Relaxed surfaces of TaHfC2 (I41/amd)

Miller indices refer to the conventional cell with roughly a = 4.5 Å, c = 9.1 Å. A slab's termination, or an adsorbate's site, needn't be the most stable one. Unless it was free, the lattice is the bulk crystal's, which may come from another functional.

A (001) slab (12 C, 6 Hf and 6 Ta atoms), relaxed in r2SCAN:
24
Lattice="4.5378 0 0 0 4.5378 0 0 0 26.4151" pbc="T T F"
C 2.269 0 7.521
C 0 2.269 7.497
Hf 0 0 7.581
Ta 2.269 2.269 7.674
C 0 0 9.79
Ta 2.269 0 9.816
Hf 0 2.269 9.844
C 2.269 2.269 9.752
Ta 0 0 12.069
C 2.269 0 12.06
C 0 2.269 12.097
Hf 2.269 2.269 12.068
C 0 0 14.318
Hf 2.269 0 14.347
Ta 0 2.269 14.346
C 2.269 2.269 14.356
Hf 0 0 16.571
C 0 2.269 16.625
Ta 2.269 2.269 16.599
C 2.269 0 16.663
Ta 2.269 0 18.741
Hf 0 2.269 18.834
C 0 0 18.918
C 2.269 2.269 18.894

A (100) slab (20 C, 10 Hf and 10 Ta atoms), relaxed in r2SCAN:
40
Lattice="4.5378 0 0 0 9.1021 0 0 0 24.0756" pbc="T T F"
C 2.269 0.045 7.496
C 0 2.23 7.496
C 2.269 4.511 7.504
C 0 6.867 7.504
Hf 0 4.534 7.551
Hf 2.269 6.844 7.551
Ta 0 0.018 7.687
Ta 2.269 2.257 7.687
C 2.269 2.29 9.739
C 0 4.57 9.725
C 2.269 6.808 9.725
C 0 9.087 9.739
Hf 0 2.314 9.834
Ta 2.269 4.589 9.833
Ta 0 6.789 9.833
Hf 2.269 9.063 9.834
Ta 0 0.003 12.038
C 2.269 0.023 12.038
C 0 2.253 12.038
Ta 2.269 2.273 12.038
C 2.269 4.538 12.038
Hf 0 4.557 12.038
C 0 6.839 12.038
Hf 2.269 6.82 12.038
Hf 0 2.314 14.242
Ta 2.269 4.589 14.242
Ta 0 6.789 14.242
Hf 2.269 9.063 14.242
C 2.269 2.29 14.336
C 0 9.087 14.336
C 0 4.57 14.351
C 2.269 6.808 14.351
Ta 0 0.018 16.389
Ta 2.269 2.257 16.389
Hf 0 4.534 16.524
Hf 2.269 6.844 16.524
C 2.269 0.045 16.579
C 0 2.23 16.579
C 2.269 4.511 16.571
C 0 6.867 16.571
